Relaxed structures: amorphous Ni57Co27B16

A learned potential made each cell by melting and quenching, and DFT then relaxed it at 0 K.

A cell of the glass, with its volume free (B16Co26Ni56), relaxed in r2SCAN:
98
Lattice="9.9253 0 0 0 9.9253 0 0 0 9.9253" pbc="T T T"
Co 8.782 3.365 0.06
Co 9.809 5.646 0.174
Co 1.42 7.579 0.158
B 5.66 1.221 0.292
Co 4.009 2.505 0.302
Co 1.299 2.611 0.414
Ni 4.577 4.974 0.382
Ni 3.779 7.279 0.355
Ni 8.896 9.168 0.534
Co 6.427 3.191 0.809
Ni 4.284 9.688 0.854
Ni 1.226 9.854 0.873
Co 7.449 1.014 1.34
Co 6.042 6.743 1.271
Co 2.512 4.16 1.578
Ni 7.916 5.023 1.643
Ni 9.63 1.517 1.835
B 4.479 3.568 1.834
B 0.438 8.393 1.934
Co 2.822 1.25 1.987
Co 0.154 3.991 1.989
Co 8.661 7.219 2.011
B 4.619 8.04 2.019
Co 1.146 6.218 2.139
Ni 6.504 8.907 2.205
Ni 5.275 1.687 2.253
Ni 2.587 8.273 2.325
Co 3.62 5.988 2.445
Ni 5.757 4.711 2.667
Ni 7.93 2.976 2.825
B 7.12 6.25 3.012
Ni 8.696 9.397 3.039
Co 1.372 2.379 3.311
Ni 1.077 9.908 3.339
Ni 3.62 3.061 3.517
Ni 4.458 9.45 3.531
Ni 5.424 7.131 3.657
Ni 6.899 0.928 3.802
Ni 9.132 5.346 3.787
Ni 1.784 4.57 3.933
Co 0.378 7.687 3.865
B 4.704 1.434 4.118
B 9.741 3.425 4.102
B 2.612 8.911 4.219
Ni 9.398 1.448 4.376
Ni 5.825 3.013 4.472
Ni 7.932 7.273 4.482
Ni 2.67 6.931 4.57
Co 2.827 0.972 4.686
Ni 4.165 5.063 4.714
Ni 6.703 5.233 4.751
B 0.972 6.004 4.846
Ni 6.439 8.9 5.099
Ni 8.067 3.312 5.192
Ni 8.965 9.072 5.478
Co 1.467 2.677 5.793
Ni 1.374 8.973 5.755
Ni 5.105 0.801 5.909
Ni 9.909 4.514 5.902
B 8.234 5.694 5.903
Ni 3.784 8.704 5.881
Ni 7.718 0.967 6.01
Co 3.854 2.917 6.034
Ni 5.347 6.808 6.013
B 5.33 4.319 6.072
Ni 9.909 6.912 6.206
Ni 2.145 5.082 6.423
Ni 0.157 0.852 6.674
Ni 6.387 2.675 6.801
Co 2.684 0.805 6.972
Co 7.596 7.397 6.985
Ni 6.661 5.129 7.162
Ni 5.706 8.812 7.334
Ni 8.885 2.752 7.409
B 4.081 7.354 7.383
B 6.502 0.642 7.468
Ni 4.172 5.31 7.538
Ni 2.12 7.327 7.466
Ni 8.814 5.293 7.929
B 0.868 5.868 7.924
B 1.217 1.939 7.999
Ni 8.272 9.531 7.959
Co 2.958 3.104 8.157
Ni 0.773 3.906 8.342
Co 1.087 9.399 8.336
Ni 4.809 1.095 8.385
B 7.381 3.608 8.363
Ni 9.676 7.546 8.438
Ni 3.564 8.881 8.539
Ni 5.325 3.55 8.59
Co 5.568 6.943 8.761
Co 7.249 1.67 8.959
Co 9.633 1.217 9.233
Ni 2.574 0.988 9.29
Ni 2.352 5.425 9.319
Ni 6.934 5.142 9.505
Ni 7.769 7.291 9.614
Ni 6.405 9.307 9.607

A cell of the glass, with its volume free (B16Co28Ni58), relaxed in r2SCAN:
102
Lattice="10.0401 0 0 0 10.0401 0 0 0 10.0401" pbc="T T T"
Ni 6.576 6.605 0.227
B 1.134 5.567 0.456
Co 3.547 9.461 0.607
Ni 2.616 3.034 0.809
Ni 9.74 9.752 0.768
Ni 5.931 0.287 0.939
Ni 4.522 5.745 0.944
Ni 8.351 3.339 1.012
Ni 2.574 7.039 1.093
Ni 0.146 7.181 1.147
Ni 7.572 8.584 1.261
Co 0.381 2.08 1.531
B 6.789 2.16 1.512
Ni 4.801 2.279 1.567
Ni 6.343 4.363 1.605
Co 8.144 6.256 1.826
Ni 0.103 4.67 1.864
Ni 5.193 8.124 1.9
Ni 8.153 0.895 2.069
Co 1.537 8.964 2.053
Co 2.566 1.059 2.179
Co 2.473 4.919 2.153
B 4.529 0.219 2.306
B 5.991 6.284 2.289
B 3.262 2.853 2.734
Ni 9.317 8.675 2.873
Co 3.951 6.467 3.196
Ni 4.523 4.193 3.264
Co 8.261 4.546 3.316
Co 1.711 6.961 3.326
Ni 0.489 0.62 3.366
Co 6.631 2.663 3.431
Co 7.308 7.603 3.544
Ni 3.399 9.112 3.452
Ni 6.181 9.871 3.453
Co 1.483 3.03 3.554
B 0.932 4.984 3.622
Ni 9.045 2.409 3.712
Co 9.561 6.433 3.759
Ni 4.474 1.527 3.899
Ni 6.329 5.464 4.144
Ni 8.372 0.118 4.509
Ni 5.244 7.807 4.474
B 3.357 3.109 4.605
Ni 0.847 8.603 4.738
Ni 2.369 0.975 4.812
B 8.838 8.169 4.835
Ni 2.445 5.001 4.894
B 0.459 2.143 5.081
Ni 0.013 4.207 5.21
Ni 2.951 7.606 5.333
Co 6.496 1.303 5.447
Ni 5.247 3.359 5.389
Ni 7.716 3.602 5.36
Ni 4.517 5.795 5.641
Co 8.215 6.256 5.632
Ni 4.555 9.742 5.616
B 8.718 1.87 5.707
B 6.296 6.708 5.844
Ni 6.98 8.689 5.87
Ni 0.249 0.418 5.968
B 2.575 9.493 5.962
Co 2.039 2.912 6.106
Ni 0.644 6.491 6.058
Ni 4.091 1.76 6.724
Ni 6.369 4.846 6.802
Ni 9.192 8.283 6.801
Ni 5.005 7.757 7.018
Ni 8.205 0.446 7.069
Ni 3.892 4.151 7.244
Ni 8.844 4.671 7.344
Co 2.856 6.351 7.267
Co 1.557 8.424 7.253
Ni 1.973 0.841 7.424
Co 10.003 2.458 7.351
Co 1.274 4.616 7.388
Ni 7.472 2.611 7.493
B 5.471 2.835 7.74
B 9.288 6.526 7.738
Ni 5.921 0.549 7.765
Co 7.199 6.84 7.874
B 7.288 8.883 7.883
Ni 3.718 9.506 7.966
Co 0.049 9.949 8.406
Ni 2.437 2.822 8.49
Ni 4.995 5.863 8.529
Ni 0.917 6.602 8.787
B 8.667 3.533 8.98
Co 6.864 4.49 9.093
Co 3.557 7.531 9.129
Ni 8.838 7.973 9.249
Ni 5.752 8.567 9.226
Ni 4.188 1.358 9.321
Co 7.709 0.029 9.431
Ni 2.735 5.094 9.417
Ni 9.216 1.743 9.528
Co 6.523 2.191 9.612
Co 4.689 3.685 9.555
Ni 0.583 3.762 9.633
Ni 8.945 5.532 9.667
Ni 1.527 8.686 9.676
Co 1.669 0.993 9.896

A cell of the glass, with its volume free (B16Co26Ni56), relaxed in r2SCAN:
98
Lattice="9.9016 0 0 0 9.9016 0 0 0 9.9016" pbc="T T T"
Co 8.834 0.584 0.025
Ni 4.763 4.012 0.007
B 6.429 2.99 0.298
Ni 4.956 6.537 0.41
Ni 6.717 9.112 0.422
Ni 0.136 4.636 0.467
Co 3.283 9.703 0.501
Ni 8.375 2.882 0.725
B 0.689 6.688 0.65
Co 1.409 1.05 0.795
Ni 7.065 4.856 0.936
Ni 8.854 8.219 0.901
Co 2.091 3.349 1.024
B 4.868 8.402 1.199
B 5.12 0.304 1.282
Ni 2.837 7.423 1.25
Ni 6.83 1.344 1.638
Ni 3.968 2.007 1.645
Ni 6.835 7.118 1.838
B 7.92 9.565 1.991
Ni 3.661 4.762 2.1
B 5.563 5.499 2.069
Ni 9.05 6.133 2.13
B 8.634 4.208 2.157
Co 1.455 5.465 2.222
Ni 0.778 7.945 2.242
Co 9.769 0.374 2.342
Co 0.253 2.776 2.284
Ni 5.738 3.455 2.32
B 1.946 9.488 2.33
Co 4.553 7.164 2.818
Ni 3.854 9.741 2.816
Co 6.129 9.146 2.859
B 2.042 3.552 3.122
Ni 2.006 1.421 3.331
Ni 7.221 5.144 3.387
Ni 8.44 8.143 3.447
Ni 7.838 2.843 3.469
Ni 5.597 1.5 3.705
Ni 2.586 8.014 3.833
Ni 7.884 0.512 3.894
Co 9.754 4.4 3.975
Ni 4.963 5.169 4.008
Co 3.765 2.974 4.146
Co 0.515 6.693 4.12
Co 2.481 5.237 4.343
Ni 0.601 9.258 4.325
Ni 6.287 7.352 4.427
Co 9.722 1.849 4.507
B 4.545 8.604 4.453
Ni 8.385 6.283 4.982
Ni 3.742 0.472 5.079
Ni 6.078 3.503 5.072
Co 1.599 3.196 5.257
Ni 4.068 6.791 5.335
Ni 6.107 9.682 5.302
B 1.929 6.942 5.414
B 5.105 1.885 5.62
Ni 1.533 0.827 5.916
Co 8.226 4.042 5.906
Co 7.306 1.759 6.095
Co 3.983 4.429 6.078
Co 0.434 5.21 6.127
Ni 8.938 9.892 6.052
Ni 6.225 5.686 6.21
Ni 0.257 7.742 6.34
Ni 7.537 8.046 6.302
Ni 2.688 8.508 6.302
Co 3.318 2.292 6.66
Co 9.663 2.36 6.826
Ni 5.153 8.174 6.799
Ni 2.495 6.049 7.036
Co 4.99 0.773 7.279
Ni 8.411 6.174 7.277
Ni 5.407 3.177 7.536
B 1.666 1.838 7.699
B 8.586 0.903 7.792
Ni 1.684 3.891 7.756
B 1.39 8.342 7.867
Ni 4.634 5.842 8.029
Ni 6.972 9.756 7.959
Ni 2.845 0.132 8.083
Ni 0.506 0.269 8.063
B 3.622 4.109 8.207
Ni 9.14 4.233 8.22
Ni 8.874 8.364 8.373
Ni 7.501 2.373 8.486
Co 6.842 4.808 8.488
Ni 0.676 6.465 8.545
Co 6.624 7.272 8.501
Ni 3.018 7.6 8.741
Ni 4.889 8.888 8.983
Ni 3.128 2.305 9.09
Co 0.368 2.446 9.23
Ni 5.381 1.427 9.535
Co 8.43 6.285 9.618
Ni 2.625 5.353 9.663
Ni 1.107 8.638 9.822

A cell of the glass, with its volume free (B16Co28Ni58), relaxed in r2SCAN:
102
Lattice="10.0675 0 0 0 10.0675 0 0 0 10.0675" pbc="T T T"
Ni 1.582 1.337 0.1
Co 2.848 6.84 0.199
Co 9.971 9.802 0.269
B 2.062 4.939 0.434
B 5.219 2.47 0.625
Ni 7.793 6.115 0.607
Co 6.269 8.775 0.628
Ni 3.856 0.863 0.71
Ni 5.884 4.434 0.693
Co 0.377 7.723 0.989
Ni 7.977 0.268 1.36
Ni 7.189 2.515 1.439
Ni 3.784 5.077 1.443
Ni 9.397 3.884 1.646
Ni 4.09 8.716 1.621
Co 5.752 6.732 1.753
B 2.425 1.657 1.918
Ni 1.837 3.545 1.863
B 2.216 7.895 1.868
Ni 0.065 1.653 2.101
Ni 1.601 5.968 2.148
Ni 8.294 8.133 2.095
Ni 1.629 9.896 2.099
Co 5.757 0.682 2.158
Ni 4.124 2.797 2.286
Co 7.386 4.63 2.5
Ni 9.342 6.102 2.454
B 9.571 9.679 2.479
Ni 3.729 6.872 3.051
Ni 3.671 0.505 3.193
Co 5.26 4.825 3.213
Co 6.212 8.679 3.19
Ni 0.653 8.164 3.357
B 2.732 8.676 3.38
Ni 6.065 2.586 3.65
Ni 7.76 0.631 3.661
Ni 0.584 4.315 3.718
Co 7.276 6.63 3.745
Ni 1.922 2.127 3.81
Ni 8.634 2.874 3.798
Ni 2.901 4.771 3.921
B 8.682 5.006 4.024
Co 0.096 0.463 4.227
Co 5.587 0.452 4.644
Ni 8.624 8.622 4.619
Co 4.368 8.499 4.7
B 0.288 2.592 4.814
Ni 9.848 6.526 4.753
Ni 7.007 4.291 5.037
Ni 5.221 6.319 4.989
Ni 2.24 7.253 4.994
Ni 2.422 9.792 5.017
B 7.263 2.088 5.14
Co 3.792 1.889 5.164
Co 4.615 3.994 5.275
B 1.434 5.437 5.26
Ni 9.488 4.356 5.723
Co 6.469 8.241 5.7
Co 1.866 3.583 5.914
Co 7.805 6.323 6.036
B 9.345 10.014 6.031
Ni 7.381 0.277 6.131
Ni 1.132 1.257 6.146
Co 8.983 2.022 6.155
Ni 0.697 8.672 6.244
Ni 3.237 5.604 6.435
B 2.998 8.504 6.407
Ni 5.804 2.211 6.51
Co 4.572 9.949 6.691
B 2.964 1.526 6.918
Ni 0.673 6.296 6.963
Ni 5.743 5.199 7.066
Co 4.774 7.516 7.132
Ni 8.552 8.327 7.123
Co 7.685 3.851 7.288
Ni 3.781 3.405 7.426
Ni 2.283 9.882 7.763
Ni 9.98 4.281 7.931
Co 9.799 0.378 8.024
Ni 2.592 7.402 7.994
Ni 7.582 1.597 8.107
Ni 1.602 2.441 8.097
B 9.472 2.424 8.117
Ni 6.548 9.281 8.133
Ni 8.366 6.097 8.271
Co 4.177 1.312 8.516
Co 2.104 4.975 8.496
Ni 0.434 8.051 8.648
Ni 5.787 3.18 8.787
B 6.624 5.072 8.94
Ni 4.399 5.397 9.022
Ni 6.185 7.028 9.039
Ni 4.391 8.937 9.136
B 8.025 0.076 9.35
Ni 8.189 3.984 9.614
Ni 8.332 8.194 9.567
Ni 6.161 0.921 9.841
Co 0.159 5.804 9.848
Ni 3.358 3.229 9.934
Co 0.678 3.495 9.941
Co 9.038 1.845 10.025
Ni 2.183 9.05 9.984
